Relaxed structures: Cu2HfBr6

In Cu2HfBr6, a fraction x of the Cu atoms was replaced by Li. Every composition used one cell of 9 atoms with 2 of these sites, and the atoms and the lattice relaxed.

Cu2HfBr6 (R-3), relaxed in PBEsol (VASP):
{"group": "R-3", "cell": {"a": 6.668, "c": 18.448}, "sites": [["Br", "18f", 0.0099, 0.3556, 0.5843], ["Cu", "6c", 0, 0, 0.4251], ["Hf", "3a", 0, 0, 0]]}

Cu2HfBr6 (R-3), relaxed in OFR2 (VASP):
{"group": "R-3", "cell": {"a": 6.653, "c": 18.378}, "sites": [["Br", "18f", 0.0081, 0.652, 0.5843], ["Cu", "6c", 0, 0, 0.4254], ["Hf", "3a", 0, 0, 0]]}

Cu2HfBr6 (R-3), relaxed in optB88-vdW (CP2K):
{"group": "R-3", "cell": {"a": 6.734, "c": 18.593}, "sites": [["Br", "18f", 0.0058, 0.3595, 0.5843], ["Cu", "6c", 0, 0, 0.4222], ["Hf", "3a", 0, 0, 0]]}

LiCuHfBr6 (R3), relaxed in PBEsol (VASP):
{"group": "R3", "cell": {"a": 6.625, "c": 19.316}, "sites": [["Br", "9b", 0.0126, 0.6721, 0.5814], ["Br", "9b", 0.0262, 0.3478, 0.7398], ["Cu", "3a", 0, 0, 0.394], ["Hf", "3a", 0, 0, 0.9842], ["Li", "3a", 0, 0, 0.6583]]}

LiCuHfBr6 (R3), relaxed in optB88-vdW (CP2K):
{"group": "R3", "cell": {"a": 6.703, "c": 18.818}, "sites": [["Br", "9b", 0.0037, 0.6784, 0.0886], ["Br", "9b", 0.012, 0.3633, 0.5913], ["Cu", "3a", 0, 0, 0.6], ["Hf", "3a", 0, 0, 0.0169], ["Li", "3a", 0, 0, 0.3434]]}

Li2HfBr6 (R-3), relaxed in PBEsol (VASP):
{"group": "R-3", "cell": {"a": 6.605, "c": 19.328}, "sites": [["Br", "18f", 0.0006, 0.3213, 0.0779], ["Hf", "3a", 0, 0, 0], ["Li", "6c", 0, 0, 0.3331]]}
